Relaxed structures from a DFT study of benzene adsorbed on bare β-Mo2N(001)

They can include metastable forms and reference structures, such as a clean host or a free molecule. Learned potentials proposed many of the starting structures, and made any amorphous part.

A slab (C6H6Mo64N32), relaxed in r2SCAN+rVV10 with the first 48 atoms held:
108
Lattice="12.0144 0 0 0 12.0144 0 0 0 27" pbc="T T F"
Mo 3.004 0 5
Mo 9.011 0 5
Mo 0 3.004 5
Mo 6.007 3.004 5
Mo 3.004 6.007 5
Mo 9.011 6.007 5
Mo 0 9.011 5
Mo 6.007 9.011 5
N 4.505 1.502 5.111
N 10.513 1.502 5.111
N 1.502 4.505 5.111
N 7.509 4.505 5.111
N 4.505 7.509 5.111
N 10.513 7.509 5.111
N 1.502 10.513 5.111
N 7.509 10.513 5.111
Mo 0 0 5.221
Mo 6.007 0 5.221
Mo 3.004 3.004 5.221
Mo 9.011 3.004 5.221
Mo 0 6.007 5.221
Mo 6.007 6.007 5.221
Mo 3.004 9.011 5.221
Mo 9.011 9.011 5.221
Mo 1.502 1.502 6.975
Mo 7.509 1.502 6.975
Mo 4.505 4.505 6.975
Mo 10.513 4.505 6.975
Mo 1.502 7.509 6.975
Mo 7.509 7.509 6.975
Mo 4.505 10.513 6.975
Mo 10.513 10.513 6.975
N 3.004 0 7.085
N 9.011 0 7.085
N 0 3.004 7.085
N 6.007 3.004 7.085
N 3.004 6.007 7.085
N 9.011 6.007 7.085
N 0 9.011 7.085
N 6.007 9.011 7.085
Mo 4.505 1.502 7.196
Mo 10.513 1.502 7.196
Mo 1.502 4.505 7.196
Mo 7.509 4.505 7.196
Mo 4.505 7.509 7.196
Mo 10.513 7.509 7.196
Mo 1.502 10.513 7.196
Mo 7.509 10.513 7.196
Mo 3.004 3.004 8.908
N 1.506 1.506 9.062
N 7.511 1.5 9.076
N 4.502 4.502 9.062
N 10.511 4.507 9.076
N 1.5 7.511 9.077
N 7.501 7.5 9.094
N 4.507 10.511 9.076
N 10.521 10.521 9.094
Mo 0.027 0.027 9.224
Mo 9.011 3.004 9.189
Mo 5.981 5.981 9.224
Mo 12.002 6.019 9.183
Mo 3.003 9.011 9.189
Mo 9.011 9.011 9.184
Mo 6.019 12.003 9.183
Mo 9.014 0 9.311
Mo 6.011 3.009 9.304
Mo 12.011 2.999 9.305
Mo 3.008 6.011 9.304
Mo 9.007 6.007 9.311
Mo 0 9.014 9.311
Mo 6.007 9.008 9.311
Mo 2.999 12.01 9.304
N 3.003 3.003 10.902
Mo 4.468 1.539 10.999
Mo 10.496 1.505 10.971
Mo 1.539 4.468 11
Mo 7.525 4.503 10.971
Mo 4.503 7.525 10.971
Mo 10.506 7.516 10.984
Mo 1.504 10.496 10.971
Mo 7.516 10.506 10.984
Mo 1.451 1.448 11.117
Mo 7.511 1.486 11.059
Mo 10.511 4.521 11.059
Mo 4.556 4.558 11.117
Mo 1.487 7.51 11.059
Mo 7.515 7.514 11.08
Mo 4.521 10.511 11.059
Mo 10.507 10.506 11.08
N 9.011 3.004 11.377
N 6.043 6.043 11.422
N 11.994 6.027 11.366
N 3.003 9.011 11.377
N 9.011 9.011 11.384
N 6.027 11.994 11.366
N 11.979 11.978 11.422
C 4.053 1.964 13.151
C 1.955 4.041 13.152
C 2.627 1.621 13.281
C 1.627 2.611 13.281
C 4.382 3.394 13.28
C 3.381 4.383 13.281
H 2.382 0.638 13.671
H 4.731 1.293 13.68
H 0.648 2.355 13.674
H 5.362 3.649 13.672
H 1.278 4.711 13.681
H 3.627 5.366 13.672

A slab (C6H6Mo64N32), relaxed in r2SCAN+rVV10 with the first 48 atoms held:
108
Lattice="12.0144 0 0 0 12.0144 0 0 0 27" pbc="T T F"
Mo 3.004 0 5
Mo 9.011 0 5
Mo 0 3.004 5
Mo 6.007 3.004 5
Mo 3.004 6.007 5
Mo 9.011 6.007 5
Mo 0 9.011 5
Mo 6.007 9.011 5
N 4.505 1.502 5.111
N 10.513 1.502 5.111
N 1.502 4.505 5.111
N 7.509 4.505 5.111
N 4.505 7.509 5.111
N 10.513 7.509 5.111
N 1.502 10.513 5.111
N 7.509 10.513 5.111
Mo 0 0 5.221
Mo 6.007 0 5.221
Mo 3.004 3.004 5.221
Mo 9.011 3.004 5.221
Mo 0 6.007 5.221
Mo 6.007 6.007 5.221
Mo 3.004 9.011 5.221
Mo 9.011 9.011 5.221
Mo 1.502 1.502 6.975
Mo 7.509 1.502 6.975
Mo 4.505 4.505 6.975
Mo 10.513 4.505 6.975
Mo 1.502 7.509 6.975
Mo 7.509 7.509 6.975
Mo 4.505 10.513 6.975
Mo 10.513 10.513 6.975
N 3.004 0 7.085
N 9.011 0 7.085
N 0 3.004 7.085
N 6.007 3.004 7.085
N 3.004 6.007 7.085
N 9.011 6.007 7.085
N 0 9.011 7.085
N 6.007 9.011 7.085
Mo 4.505 1.502 7.196
Mo 10.513 1.502 7.196
Mo 1.502 4.505 7.196
Mo 7.509 4.505 7.196
Mo 4.505 7.509 7.196
Mo 10.513 7.509 7.196
Mo 1.502 10.513 7.196
Mo 7.509 10.513 7.196
Mo 9.01 9.011 8.906
N 1.494 1.494 9.094
N 7.507 1.504 9.076
N 4.514 4.514 9.094
N 10.514 4.503 9.076
N 1.504 7.507 9.076
N 7.513 7.513 9.062
N 4.503 10.514 9.076
N 10.509 10.509 9.062
Mo 5.995 0.012 9.183
Mo 3.004 3.004 9.184
Mo 9.011 3.004 9.189
Mo 0.012 5.995 9.183
Mo 6.034 6.034 9.224
Mo 3.003 9.011 9.189
Mo 11.989 11.988 9.224
Mo 3.001 0 9.312
Mo 9.015 0.004 9.304
Mo 0 3 9.312
Mo 6.007 3.007 9.312
Mo 3.007 6.007 9.311
Mo 9.007 6.002 9.304
Mo 0.005 9.016 9.304
Mo 6.003 9.006 9.304
N 9.011 9.011 10.901
Mo 4.499 1.509 10.986
Mo 10.51 1.519 10.971
Mo 1.509 4.498 10.986
Mo 7.511 4.489 10.971
Mo 4.488 7.511 10.971
Mo 10.475 7.546 10.998
Mo 1.518 10.51 10.971
Mo 7.546 10.476 10.998
Mo 1.509 1.508 11.08
Mo 7.494 1.504 11.059
Mo 4.5 4.499 11.08
Mo 10.528 4.502 11.059
Mo 1.505 7.493 11.059
Mo 7.457 7.457 11.117
Mo 4.503 10.528 11.059
Mo 10.565 10.564 11.117
N 0.036 0.036 11.422
N 5.987 0.02 11.366
N 3.004 3.004 11.385
N 9.011 3.004 11.376
N 0.021 5.986 11.365
N 5.971 5.972 11.422
N 3.004 9.011 11.377
C 10.054 7.967 13.152
C 7.968 10.055 13.151
C 8.626 7.632 13.281
C 7.631 8.627 13.281
C 10.39 9.395 13.281
C 9.396 10.389 13.28
H 8.374 6.651 13.672
H 10.728 7.292 13.68
H 6.65 8.377 13.672
H 11.372 9.645 13.672
H 7.294 10.73 13.68
H 9.647 11.371 13.671

A slab (C6H6Mo64N32), relaxed in rev-vdW-DF2 with the first 48 atoms held:
108
Lattice="12.0456 0 0 0 12.0456 0 0 0 27.0702" pbc="T T F"
Mo 3.012 0 5.013
Mo 9.034 0 5.013
Mo 0 3.012 5.013
Mo 6.023 3.012 5.013
Mo 3.012 6.023 5.013
Mo 9.034 6.023 5.013
Mo 0 9.034 5.013
Mo 6.023 9.034 5.013
N 4.517 1.506 5.124
N 10.54 1.506 5.124
N 1.506 4.517 5.124
N 7.529 4.517 5.124
N 4.517 7.529 5.124
N 10.54 7.529 5.124
N 1.506 10.54 5.124
N 7.529 10.54 5.124
Mo 0 0 5.235
Mo 6.023 0 5.235
Mo 3.012 3.012 5.235
Mo 9.034 3.012 5.235
Mo 0 6.023 5.235
Mo 6.023 6.023 5.235
Mo 3.012 9.034 5.235
Mo 9.034 9.034 5.235
Mo 1.506 1.506 6.993
Mo 7.529 1.506 6.993
Mo 4.517 4.517 6.993
Mo 10.54 4.517 6.993
Mo 1.506 7.529 6.993
Mo 7.529 7.529 6.993
Mo 4.517 10.54 6.993
Mo 10.54 10.54 6.993
N 3.012 0 7.103
N 9.034 0 7.103
N 0 3.012 7.103
N 6.023 3.012 7.103
N 3.012 6.023 7.103
N 9.034 6.023 7.103
N 0 9.034 7.103
N 6.023 9.034 7.103
Mo 4.517 1.506 7.215
Mo 10.54 1.506 7.215
Mo 1.506 4.517 7.215
Mo 7.529 4.517 7.215
Mo 4.517 7.529 7.215
Mo 10.54 7.529 7.215
Mo 1.506 10.54 7.215
Mo 7.529 10.54 7.215
Mo 9.034 9.034 8.945
N 1.499 1.499 9.119
N 7.527 1.507 9.104
N 4.524 4.524 9.119
N 10.541 4.516 9.104
N 1.507 7.527 9.104
N 7.529 7.53 9.084
N 4.516 10.542 9.104
N 10.539 10.539 9.084
Mo 6.013 0.01 9.206
Mo 3.011 3.011 9.206
Mo 9.034 3.011 9.211
Mo 0.01 6.013 9.206
Mo 6.045 6.046 9.246
Mo 3.011 9.034 9.21
Mo 12.023 12.023 9.245
Mo 3.009 0 9.332
Mo 9.042 0.006 9.321
Mo -0.001 3.009 9.332
Mo 6.023 3.014 9.332
Mo 3.015 6.024 9.332
Mo 9.027 6.017 9.321
Mo 0.006 9.042 9.32
Mo 6.017 9.027 9.32
N 9.034 9.034 10.945
Mo 4.512 1.512 11.024
Mo 10.539 1.522 11.012
Mo 1.511 4.511 11.024
Mo 7.53 4.501 11.012
Mo 4.501 7.53 11.012
Mo 10.506 7.563 11.032
Mo 1.522 10.539 11.012
Mo 7.562 10.505 11.032
Mo 1.511 1.511 11.113
Mo 7.516 1.508 11.093
Mo 4.513 4.512 11.113
Mo 10.553 4.515 11.093
Mo 1.508 7.516 11.093
Mo 7.484 7.484 11.147
Mo 4.515 10.552 11.093
Mo 10.585 10.584 11.147
N 0.029 0.029 11.437
N 6.005 0.018 11.385
N 3.011 3.011 11.399
N 9.034 3.011 11.395
N 0.018 6.005 11.385
N 5.993 5.993 11.437
N 3.011 9.034 11.395
C 10.078 7.987 13.197
C 7.992 10.082 13.197
C 8.647 7.652 13.323
C 7.651 8.654 13.323
C 10.419 9.416 13.323
C 9.423 10.417 13.323
H 8.393 6.664 13.716
H 10.758 7.303 13.722
H 6.66 8.404 13.713
H 11.409 9.665 13.714
H 7.312 10.766 13.722
H 9.677 11.406 13.715

A slab (C6H6Mo64N32), relaxed in vdW-DF2 with the first 48 atoms held:
108
Lattice="12.3616 0 0 0 12.3616 0 0 0 27.7803" pbc="T T F"
Mo 3.091 0 5.144
Mo 9.271 0 5.144
Mo 0 3.091 5.144
Mo 6.181 3.091 5.144
Mo 3.091 6.181 5.144
Mo 9.271 6.181 5.144
Mo 0 9.271 5.144
Mo 6.181 9.271 5.144
N 4.635 1.545 5.259
N 10.817 1.545 5.259
N 1.545 4.635 5.259
N 7.726 4.635 5.259
N 4.635 7.726 5.259
N 10.817 7.726 5.259
N 1.545 10.817 5.259
N 7.726 10.817 5.259
Mo 0 0 5.372
Mo 6.181 0 5.372
Mo 3.091 3.091 5.372
Mo 9.271 3.091 5.372
Mo 0 6.181 5.372
Mo 6.181 6.181 5.372
Mo 3.091 9.271 5.372
Mo 9.271 9.271 5.372
Mo 1.545 1.545 7.177
Mo 7.726 1.545 7.177
Mo 4.635 4.635 7.177
Mo 10.817 4.635 7.177
Mo 1.545 7.726 7.177
Mo 7.726 7.726 7.177
Mo 4.635 10.817 7.177
Mo 10.817 10.817 7.177
N 3.091 0 7.29
N 9.271 0 7.29
N 0 3.091 7.29
N 6.181 3.091 7.29
N 3.091 6.181 7.29
N 9.271 6.181 7.29
N 0 9.271 7.29
N 6.181 9.271 7.29
Mo 4.635 1.545 7.404
Mo 10.817 1.545 7.404
Mo 1.545 4.635 7.404
Mo 7.726 4.635 7.404
Mo 4.635 7.726 7.404
Mo 10.817 7.726 7.404
Mo 1.545 10.817 7.404
Mo 7.726 10.817 7.404
Mo 9.271 9.271 9.161
N 7.731 7.731 9.341
N 10.811 10.812 9.341
N 1.536 1.536 9.377
N 7.725 1.545 9.357
N 4.645 4.645 9.376
N 10.818 4.636 9.357
N 1.545 7.725 9.358
N 4.636 10.818 9.358
Mo 6.168 0.013 9.458
Mo 3.09 3.091 9.455
Mo 9.271 3.09 9.459
Mo 0.013 6.168 9.458
Mo 6.206 6.205 9.5
Mo 3.09 9.271 9.46
Mo 12.337 12.337 9.5
Mo 3.091 0.002 9.621
Mo 9.286 0.008 9.613
Mo 0.002 3.091 9.621
Mo 6.179 3.09 9.621
Mo 3.09 6.179 9.621
Mo 9.257 6.173 9.613
Mo 0.007 9.285 9.615
Mo 6.174 9.258 9.615
N 9.271 9.271 11.213
Mo 4.627 1.554 11.332
Mo 10.808 1.574 11.32
Mo 1.554 4.627 11.332
Mo 7.734 4.607 11.32
Mo 4.608 7.734 11.32
Mo 10.768 7.777 11.332
Mo 1.573 10.809 11.32
Mo 7.775 10.765 11.332
Mo 1.549 1.55 11.423
Mo 7.709 1.535 11.401
Mo 4.632 4.631 11.423
Mo 10.834 4.646 11.401
Mo 1.538 7.71 11.401
Mo 4.643 10.833 11.401
Mo 7.659 7.654 11.452
Mo 10.884 10.888 11.452
N 6.158 0.021 11.695
N 3.09 3.091 11.708
N 9.271 3.091 11.699
N 0.023 6.16 11.695
N 3.091 9.271 11.701
N 0.044 0.044 11.753
N 6.137 6.137 11.753
C 10.328 8.239 13.582
C 8.215 10.304 13.582
C 7.895 8.867 13.747
C 10.647 9.675 13.747
C 8.901 7.887 13.75
C 9.641 10.655 13.75
H 8.665 6.892 14.111
H 11.022 7.561 14.078
H 6.909 8.608 14.114
H 11.634 9.935 14.114
H 7.52 10.981 14.078
H 9.877 11.65 14.111
